Relaxed structures: amorphous Cu64Zr36

A learned potential made each cell by melting and quenching, and DFT then relaxed it at 0 K.

A cell of the glass, with its volume free (Cu64Zr36), relaxed in r2SCAN:
100
Lattice="11.6235 0 0 0 11.6235 0 0 0 11.6235" pbc="T T T"
Zr 6.519 8.858 0.079
Zr 0.52 4.666 0.183
Zr 7.096 5.936 0.262
Zr 6.358 0.278 0.389
Cu 4.183 10.44 0.417
Cu 3.155 3.89 0.56
Cu 7.899 3.358 1.117
Zr 1.515 9.048 1.057
Cu 10.531 9.813 1.114
Zr 0.426 0.317 1.178
Zr 3.556 1.378 1.243
Cu 10.46 3.132 1.564
Cu 3.989 8.402 1.615
Zr 9.094 0.922 1.703
Cu 0.156 6.911 1.676
Cu 1.353 2.783 1.917
Cu 8.141 10.058 1.887
Zr 5.414 4.028 2.067
Zr 9.505 5.518 2.249
Zr 2.664 5.89 2.393
Cu 7.756 7.694 2.396
Cu 6.627 1.703 2.49
Cu 5.422 6.82 2.52
Cu 3.056 10.694 2.591
Cu 0.24 4.648 2.987
Cu 10.139 8.444 2.98
Zr 5.62 10.025 3.185
Cu 3.266 3.294 3.314
Cu 8.498 3.204 3.511
Cu 7.163 5.37 3.461
Cu 2.475 8.365 3.581
Cu 9.969 10.876 3.554
Cu 4.768 0.975 3.685
Cu 2.127 1.094 3.654
Zr 11.165 1.996 3.895
Zr 0.829 10.363 4.116
Cu 7.987 9.409 4.269
Zr 0.215 6.962 4.437
Cu 8.964 6.939 4.544
Zr 7.852 0.638 4.647
Cu 6.134 3.093 4.62
Cu 6.566 7.44 4.725
Cu 1.753 4.437 4.812
Zr 4.593 5.395 4.837
Cu 4.333 8.144 4.903
Cu 10.446 4.678 5.064
Cu 3.567 10.938 5.069
Cu 2.513 6.735 5.677
Zr 3.603 2.131 5.756
Cu 9.267 2.65 5.77
Zr 10.047 9.218 5.85
Cu 10.458 0.337 6.023
Zr 7.812 4.945 6.044
Cu 5.588 0.312 6.13
Cu 1.459 0.567 6.086
Cu 2.458 9.132 6.197
Zr 0.327 2.879 6.711
Cu 10.03 6.591 6.737
Cu 7.863 8.002 6.715
Cu 7.842 10.636 6.713
Cu 6.908 2.277 6.757
Cu 0.698 5.505 6.789
Zr 5.457 9.364 6.925
Cu 2.886 4.503 7.003
Cu 5.617 6.698 7.021
Cu 5.386 4.205 7.064
Cu 0.533 7.939 7.122
Cu 0.487 10.307 7.182
Cu 9.846 4.352 7.751
Zr 3.115 11.073 8.067
Zr 9.259 1.716 8.179
Cu 2.331 2.07 8.241
Cu 4.756 2.268 8.226
Cu 9.77 10.719 8.168
Zr 2.995 7.23 8.325
Cu 9.812 8.333 8.533
Cu 7.395 3.723 8.723
Zr 6.554 0.415 8.766
Zr 7.85 6.503 8.925
Cu 7.568 9.361 9.011
Zr 0.26 0.584 9.091
Cu 5.306 5.404 9.138
Zr 11.469 6.179 9.116
Cu 0.078 3.361 9.338
Cu 5.508 7.855 9.329
Zr 2.793 4.264 9.627
Zr 0.396 9.294 9.717
Cu 5.084 10.196 9.721
Cu 4.141 0.992 10.213
Cu 3.177 8.884 10.441
Zr 9.35 4.37 10.625
Cu 8.118 1.865 10.656
Zr 9.207 10.938 10.722
Zr 5.76 3.234 10.767
Cu 2.19 11.214 10.846
Cu 1.685 2.116 10.933
Cu 10.58 1.902 11.05
Cu 1.63 6.967 11.004
Zr 4.259 6.42 11.39
Zr 9.735 7.468 11.389

A cell of the glass, with its volume free (Cu64Zr36), relaxed in r2SCAN:
100
Lattice="11.6331 0 0 0 11.6331 0 0 0 11.6331" pbc="T T T"
Cu 4.587 2.957 0.145
Zr 5.715 5.493 0.117
Cu 8.007 7.103 0.057
Cu 7.068 3 0.436
Cu 5.962 10.555 0.442
Cu 1.585 11.434 0.733
Cu 8.151 9.406 0.789
Cu 10.256 2.728 1.044
Cu 5.879 8.136 0.996
Zr 8.43 0.459 1.109
Cu 3.458 6.727 1.07
Cu 10.354 7.06 1.169
Cu 2.9 4.332 1.265
Cu 1.379 8.011 1.296
Zr 10.893 9.614 1.365
Cu 5.776 1.176 1.534
Zr 8.756 4.858 1.488
Cu 4.078 10.961 1.913
Zr 0.564 5.425 2.065
Zr 3.112 1.717 2.242
Zr 11.261 0.657 2.447
Cu 0.812 2.912 2.378
Cu 4.173 8.615 2.523
Cu 5.691 6.445 2.737
Cu 7.983 2.592 2.776
Zr 5.463 3.782 2.779
Zr 8.149 7.753 2.929
Cu 8.963 10.29 3.067
Zr 1.907 10.152 3.23
Zr 6.236 10.272 3.25
Cu 0.139 7.82 3.448
Cu 10.044 5.99 3.647
Cu 2.449 3.952 3.778
Cu 7.592 5.104 3.789
Zr 3.15 6.54 3.789
Cu 6.08 1.312 3.922
Zr 10.342 3.365 4.14
Cu 4.017 0.078 4.346
Zr 8.989 0.748 4.662
Cu 5.853 7.899 4.702
Zr 1.523 1.467 4.897
Cu 0.661 5.486 4.856
Cu 3.637 8.916 4.897
Zr 11.073 10.393 4.87
Cu 4.27 2.68 4.962
Cu 5.315 5.129 5.183
Cu 10.082 7.734 5.28
Zr 7.323 3.126 5.539
Zr 8.043 9.485 5.783
Cu 2.452 10.672 5.944
Cu 6.835 0.315 6.015
Zr 1.207 8.125 5.96
Cu 5.33 10.072 5.966
Cu 10.04 5.209 6.068
Zr 7.665 6.392 6.144
Cu 4.158 6.976 6.338
Cu 11.087 1.232 6.402
Zr 2.817 4.46 6.454
Cu 0.215 3.562 6.595
Zr 4.347 0.715 6.974
Cu 9.429 2.793 7.101
Cu 5.278 3.4 7.252
Cu 0.52 5.941 7.336
Cu 10.52 9.366 7.294
Cu 6.142 8.222 7.386
Cu 1.771 1.891 7.58
Cu 9.976 7.161 7.664
Zr 9.121 0.064 7.891
Cu 7.056 1.814 7.989
Cu 7.67 4.293 8.04
Zr 0.897 10.877 7.999
Zr 3.544 8.969 8.062
Cu 6.443 10.736 8.14
Cu 2.644 6.413 8.365
Cu 8.354 9.082 8.407
Zr 5.299 5.772 8.479
Cu 0.738 8.139 8.63
Cu 11.364 2.009 8.821
Zr 10.318 4.788 8.752
Cu 1.431 4.166 8.858
Cu 7.877 6.751 8.944
Zr 3.632 2.46 9.306
Cu 4.271 11.097 9.435
Cu 6.144 3.517 9.79
Cu 1.977 0.382 10.025
Zr 6.242 8.772 10.056
Zr 8.981 2.471 10.151
Cu 4.021 7.182 10.348
Zr 10.091 8.194 10.297
Cu 8.337 10.716 10.328
Zr 6.289 0.865 10.376
Cu 3.37 4.795 10.451
Cu 8.087 4.959 10.483
Zr 1.252 6.412 10.69
Cu 0.857 9.519 10.674
Zr 10.897 0.085 10.777
Zr 0.951 2.937 11.247
Cu 10.622 4.97 11.306
Cu 3.822 0.644 11.53
Zr 3.365 9.435 11.489

A cell of the glass, with its volume free (Cu64Zr36), relaxed in r2SCAN:
100
Lattice="11.6326 0 0 0 11.6326 0 0 0 11.6326" pbc="T T T"
Cu 0.075 0.445 0.082
Cu 10.954 2.917 0.092
Zr 2.144 3.01 0.316
Cu 0.714 9.522 0.274
Cu 7.126 1.792 0.395
Cu 7.658 8.748 0.765
Cu 6.609 4.38 1.048
Cu 9.526 0.72 1.199
Cu 4.051 4.873 1.249
Zr 1.874 6.736 1.228
Zr 2.523 11.62 1.218
Cu 8.508 6.315 1.262
Zr 5.764 10.942 1.283
Cu 3.762 8.99 1.401
Zr 11.19 5.165 1.608
Zr 5.724 6.954 1.645
Zr 10.433 8.173 1.8
Zr 4.702 2.426 1.89
Zr 8.841 3.163 2.001
Cu 8.709 10.373 2.153
Cu 11.273 10.809 2.17
Zr 0.083 1.962 2.622
Cu 7.492 0.869 2.688
Cu 1.514 9.241 2.653
Cu 7.901 8.185 3.012
Cu 7.33 5.194 3.164
Zr 2.236 4.49 3.35
Cu 5.686 9.227 3.281
Cu 3.518 10.492 3.426
Cu 2.706 1.494 3.48
Cu 4.882 5.068 3.579
Cu 6.624 2.898 3.664
Cu 9.775 0.355 3.825
Zr 3.591 7.571 3.872
Cu 11.152 4.252 4.146
Zr 0.569 7.216 4.148
Cu 10.328 9.316 4.19
Cu 7.553 10.619 4.238
Zr 5.286 0.471 4.413
Zr 9.351 6.292 4.352
Cu 6.269 7.002 4.418
Cu 8.815 3.638 4.6
Zr 0.843 11.283 4.596
Cu 4.376 2.929 4.668
Cu 1.272 2.709 5.095
Cu 7.906 1.425 5.195
Cu 8.206 8.609 5.296
Cu 2.63 9.491 5.416
Zr 6.498 4.538 5.731
Zr 10.554 2.151 5.945
Zr 5.514 9.087 6
Cu 2.946 1.466 6.147
Cu 2.263 7.024 6.239
Cu 4.689 6.526 6.341
Zr 9.595 10.732 6.336
Cu 0.377 9.11 6.399
Zr 3.192 4.238 6.513
Zr 0.245 5.108 6.578
Cu 6.875 11.314 6.578
Cu 7.236 6.912 6.672
Cu 9.113 4.761 6.819
Cu 4.133 11.2 6.814
Zr 9.883 7.576 7.205
Zr 5.584 1.994 7.31
Cu 1.284 11.434 7.307
Cu 8.447 1.35 7.634
Cu 1.146 2.61 7.628
Cu 7.645 9.163 7.596
Zr 2.787 9.146 7.992
Cu 5.276 4.769 8.148
Cu 10.888 0.754 8.208
Cu 2.989 6.145 8.421
Cu 0.769 7.27 8.357
Cu 7.705 3.414 8.538
Cu 10.429 3.243 8.59
Cu 7.699 5.811 8.705
Cu 10.256 5.625 8.813
Zr 5.366 7.393 8.807
Cu 8.714 10.882 8.919
Zr 3.183 0.995 8.961
Zr 5.718 10.551 8.975
Zr 11.22 9.806 9.067
Cu 3.216 3.621 9.154
Cu 6.767 1.23 9.626
Cu 0.674 1.904 9.875
Zr 0.951 4.808 9.979
Zr 8.307 8.265 9.96
Cu 1.617 10.975 10.114
Zr 9.325 1.422 10.292
Zr 5.6 3.531 10.44
Cu 3.742 5.577 10.652
Zr 11.015 7.211 10.747
Zr 2.685 8.1 10.68
Cu 3.86 10.398 10.834
Zr 8.896 4.661 10.881
Cu 6.561 6.202 10.916
Cu 4.742 1.06 11.14
Cu 5.603 8.691 11.14
Cu 7.693 10.952 11.152
Cu 9.94 10.121 11.472

A cell of the glass, with its volume free (Cu64Zr36), relaxed in r2SCAN:
100
Lattice="11.6148 0 0 0 11.6148 0 0 0 11.6148" pbc="T T T"
Cu 5.721 5.369 0.239
Zr 11.23 7.402 0.169
Cu 5.731 11.555 0.162
Cu 6.649 7.701 0.403
Cu 3.347 5.033 0.684
Zr 7.974 10.126 0.752
Cu 7.972 1.154 0.949
Cu 1.145 1.206 0.962
Cu 2.147 7.342 1.019
Zr 1.239 10.08 1.036
Cu 11.197 3.025 1.119
Cu 7.147 3.626 1.064
Cu 0.951 5.112 1.276
Cu 8.861 7.595 1.434
Cu 5.164 9.414 1.459
Zr 3.614 0.222 1.936
Zr 10.417 0.493 1.981
Cu 2.386 3.029 2.048
Cu 4.617 6.874 2.009
Cu 5.946 1.591 2.061
Cu 10.443 9.401 2.066
Zr 10.035 5.207 2.297
Zr 7.099 5.897 2.733
Cu 2.928 8.91 2.724
Cu 7.093 8.621 2.844
Zr 4.748 3.83 2.906
Cu 0.43 7.739 2.884
Zr 8.427 2.705 3.232
Zr 2.39 6.029 3.291
Cu 1.365 0.755 3.357
Cu 8.729 10.568 3.394
Zr 0.166 3.156 3.748
Zr 6.097 11.048 3.828
Cu 4.93 8.471 3.917
Zr 9.482 7.88 4.106
Cu 3.482 1.708 4.167
Zr 0.649 10.088 4.318
Cu 6.083 1.913 4.531
Cu 11.445 5.837 4.519
Cu 3.319 10.705 4.478
Cu 10.702 0.644 4.604
Cu 2.508 3.819 4.894
Cu 6.569 4.323 4.884
Cu 8.322 0.701 5.094
Zr 4.479 6.155 5.241
Cu 2.574 8.22 5.182
Cu 7.308 9.14 5.287
Zr 9.02 4.953 5.391
Cu 7.12 6.8 5.353
Cu 9.632 10.227 5.58
Cu 0.081 7.949 5.663
Cu 10.006 2.582 5.856
Cu 4.65 3.297 5.929
Cu 1.708 5.985 5.989
Zr 1.297 1.262 6.204
Zr 4.314 0.691 6.421
Cu 0.342 3.947 6.408
Zr 4.786 9.194 6.585
Cu 2.326 10.265 6.763
Zr 7.324 2.438 6.948
Cu 10.823 6.09 7.006
Cu 11.566 10.061 7.054
Zr 7.136 11.016 7.194
Zr 6.039 5.093 7.52
Cu 6.752 7.75 7.547
Zr 9.35 8.372 7.51
Zr 9.933 0.631 7.611
Zr 2.861 4.206 7.613
Zr 1.457 7.629 8.035
Cu 4.227 6.947 8.163
Cu 8.406 5.962 8.266
Cu 0.53 2.424 8.483
Cu 5.099 2.703 8.543
Zr 9.763 3.7 8.634
Cu 0.6 4.949 8.727
Cu 2.857 1.738 8.754
Cu 3.522 9.235 8.917
Zr 1.406 11.043 9.197
Zr 4.783 0.006 9.259
Cu 10.52 6.583 9.359
Cu 11.129 9.077 9.387
Cu 9.038 10.495 9.458
Cu 6.417 6.577 9.716
Zr 6.496 9.325 9.709
Cu 6.985 3.925 9.771
Cu 4.282 4.898 9.819
Zr 7.647 1.217 9.885
Cu 8.894 8.214 10.447
Zr 10.774 1.228 10.499
Cu 1.76 6.064 10.489
Cu 1.712 8.637 10.51
Zr 1.744 3.306 10.848
Cu 11 4.706 10.934
Zr 4.114 7.445 10.899
Cu 2.898 0.82 11.062
Zr 8.423 5.642 11.212
Zr 4.933 2.724 11.323
Cu 3.672 10.114 11.253
Cu 10.543 10.25 11.366
Cu 9.115 3.055 11.487

A cell of the glass, with its volume free (Cu64Zr36), relaxed in r2SCAN:
100
Lattice="11.6199 0 0 0 11.6199 0 0 0 11.6199" pbc="T T T"
Cu 9.455 6.023 0.221
Cu 3.241 1.861 0.425
Zr 6.922 4.74 0.361
Cu 10.926 2.971 0.622
Cu 3.969 4.566 0.647
Zr 4.847 7.207 0.58
Cu 1.645 3.573 0.7
Zr 9.514 9.396 0.743
Zr 5.594 0.228 0.912
Cu 7.37 2.195 0.944
Cu 11.574 5.295 1.193
Cu 6.69 9.3 1.256
Zr 0.801 0.966 1.616
Cu 4.101 9.573 1.674
Cu 7.652 7.046 1.762
Cu 8.03 11.378 1.846
Zr 1.271 9.398 1.885
Cu 3.375 0.155 2.419
Zr 4.893 2.81 2.369
Cu 9.468 4.778 2.39
Zr 10.51 7.379 2.526
Zr 9.369 1.905 2.559
Cu 10.475 10.948 2.571
Zr 2.065 5.235 2.787
Cu 3.38 7.514 2.832
Cu 11.616 3.452 3.013
Cu 2.355 2.411 3.101
Zr 5.288 5.597 3.078
Cu 7.359 3.73 3.163
Cu 5.747 8.167 3.308
Cu 5.698 10.65 3.341
Cu 6.78 1.208 3.47
Zr 8.209 9.287 3.598
Cu 1.26 7.819 3.975
Cu 1.736 0.084 4.131
Cu 11.227 1.207 4.29
Zr 8.053 6.214 4.395
Cu 8.969 0.054 4.47
Zr 3.482 9.486 4.518
Cu 3.707 3.875 4.626
Zr 11.395 9.967 4.835
Zr 4.191 1.101 5.012
Zr 9.569 3.595 5.025
Zr 11.356 5.816 5.001
Zr 1.216 3.043 5.503
Cu 6.723 11.194 5.497
Cu 7.704 1.855 5.558
Zr 2.683 6.274 5.641
Cu 5.293 6.455 5.6
Zr 6.098 3.9 5.81
Cu 9.72 8.012 5.751
Zr 6.718 8.588 5.989
Cu 0.95 0.311 6.409
Cu 0.857 8.024 6.391
Cu 8.782 10.261 6.655
Zr 10.077 1.055 6.765
Cu 8.928 5.701 6.837
Cu 4.647 10.616 6.783
Cu 3.582 3.074 7.032
Cu 2.246 9.837 6.961
Cu 4.283 8.133 7.118
Cu 10.855 4.082 7.346
Cu 11.015 9.75 7.53
Zr 6.125 1.204 7.598
Cu 1.548 4.833 7.717
Cu 4.09 5.384 7.766
Cu 8.63 8.091 8.011
Zr 2.892 0.674 8.112
Cu 0.954 2.444 8.144
Zr 6.59 6.221 8.088
Zr 11.01 6.83 8.101
Zr 8.305 3.402 8.196
Cu 5.611 3.564 8.672
Zr 6.543 9.904 8.672
Cu 8.611 0.211 8.757
Cu 0.029 0.115 8.912
Zr 2.351 7.155 8.929
Cu 3.682 9.755 8.991
Cu 10.461 2.28 9.246
Cu 1.147 9.546 9.223
Cu 9.023 5.662 9.46
Cu 4.964 7.745 9.525
Cu 9.703 9.758 9.666
Zr 3.01 3.601 9.791
Cu 4.957 0.365 9.903
Cu 7.198 1.652 10.156
Zr 11.584 4.607 10.165
Cu 4.962 5.409 10.156
Cu 1.007 1.705 10.578
Zr 7.679 7.703 10.616
Cu 8.996 3.484 10.925
Zr 11.552 7.703 11.019
Cu 5.149 9.662 10.995
Cu 7.529 10.737 10.952
Cu 5.282 2.742 11.053
Zr 9.707 0.76 11.208
Cu 2.701 8.478 11.225
Cu 0.086 10.608 11.195
Zr 2.695 11.092 11.175
Cu 2.104 6.017 11.553

A cell of the glass, with its volume free (Cu64Zr36), relaxed in r2SCAN:
100
Lattice="11.6187 0 0 0 11.6187 0 0 0 11.6187" pbc="T T T"
Cu 9.352 8.658 0.157
Cu 8.85 4.637 0.285
Cu 6.55 11.336 0.484
Cu 9.617 2.255 0.675
Zr 6.842 2.507 0.705
Cu 7.681 6.872 0.78
Zr 0.626 10.053 0.901
Zr 9.218 11.13 0.936
Cu 0.191 1.045 1.01
Cu 5.218 9.392 1.145
Cu 11.25 4.002 1.179
Cu 1.276 5.822 1.306
Zr 3.54 11.399 1.254
Cu 1.97 2.715 1.432
Zr 10.363 6.603 1.444
Zr 4.02 4.652 1.504
Zr 2.839 8.047 1.715
Cu 6.647 5.163 1.935
Cu 4.274 2.089 2.432
Cu 10.171 9.038 2.542
Cu 5.162 7.15 2.693
Zr 7.393 8.751 2.68
Cu 8.798 1.336 2.815
Zr 6.345 0.202 2.916
Cu 11.044 2.277 2.979
Zr 8.94 4.005 3.046
Cu 11.076 11.289 3.068
Cu 6.435 3.094 3.243
Cu 0.699 7.623 3.228
Zr 1.705 1.11 3.492
Cu 2.622 5.95 3.483
Cu 4.676 9.468 3.527
Cu 1.945 9.952 3.543
Cu 2.834 3.556 3.802
Zr 0.301 4.782 3.763
Cu 7.664 6.323 3.9
Cu 8.758 10.717 3.969
Cu 3.943 -0.001 4.114
Cu 10.057 6.974 4.116
Zr 5.159 5.231 4.505
Cu 7.656 1.521 4.901
Zr 11.144 9.285 5.002
Cu 5.879 7.913 5.11
Zr 4.883 2.164 5.187
Zr 3.125 7.839 5.174
Cu 8.401 8.439 5.272
Zr 10.259 0.866 5.364
Cu 0.689 2.652 5.371
Cu 7.438 3.891 5.459
Cu 9.701 5.131 5.528
Zr 6.526 10.588 5.575
Cu 0.691 6.696 5.678
Cu 1.086 11.326 5.688
Cu 3.328 10.357 5.934
Cu 2.638 1.371 6.291
Zr 2.603 4.467 6.361
Zr 7.373 6.292 6.629
Cu 9.017 10.344 6.6
Cu 9.526 2.966 6.713
Cu 5.324 4.092 7.005
Cu 11.573 4.524 7.031
Cu 4.592 6.446 6.972
Cu 4.796 0.28 7.214
Zr 7.028 1.96 7.48
Zr 10.457 7.44 7.484
Cu 11.216 10.739 7.489
Zr 1.612 8.997 7.641
Cu 7.659 8.604 7.827
Zr 4.923 9.183 7.835
Zr 0.324 1.757 7.955
Cu 9.328 5.008 7.954
Cu 9.365 0.766 8.087
Cu 1.46 6.247 8.166
Cu 3.815 2.341 8.264
Cu 7.093 10.952 8.257
Cu 2.664 11.451 8.264
Cu 6.986 4.656 8.687
Cu 1.677 3.79 8.845
Cu 3.427 7.38 8.938
Cu 6 6.937 9.012
Zr 9.479 9.968 9.337
Zr 4.172 4.771 9.45
Zr 9.043 3.054 9.723
Cu 0.672 10.67 9.7
Cu 6.013 2.776 9.789
Zr 5.128 0.287 9.907
Zr 8.596 6.714 9.883
Zr 11.338 5.234 10.047
Cu 7.914 0.637 10.236
Zr 0.182 8.002 10.327
Cu 10.564 0.661 10.406
Zr 2.092 1.21 10.539
Zr 3.146 9.584 10.529
Cu 0.023 2.776 10.74
Zr 6.806 9.214 10.657
Cu 2.398 6.562 10.955
Cu 6.533 4.882 11.055
Cu 2.062 4.166 11.191
Cu 4.154 2.59 11.4
Zr 5.007 7.045 11.475
